Relaxed structures from a DFT study of gaseous RuCl3; name: ruthenium trichloride

They can include metastable forms and fragments. An ion may have rearranged or come apart. Learned potentials proposed many of the starting structures.

The cation of RuCl3 (3 Cl and 1 Ru atoms, charge +1, triplet), relaxed in ωB97X-D3(BJ):
4
pbc="F F F"
Ru -0.002 -0.005 -0.002
Cl -0.493 1.061 -1.728
Cl -1.398 -0.193 1.539
Cl 1.892 -0.863 0.191

The anion of RuCl3 (3 Cl and 1 Ru atoms, charge -1, quintet), relaxed in ωB97X-D3(BJ):
4
pbc="F F F"
Ru -0.002 -0.002 -0.001
Cl -0.467 1.264 -1.917
Cl -1.62 -0.227 1.678
Cl 2.088 -1.035 0.239
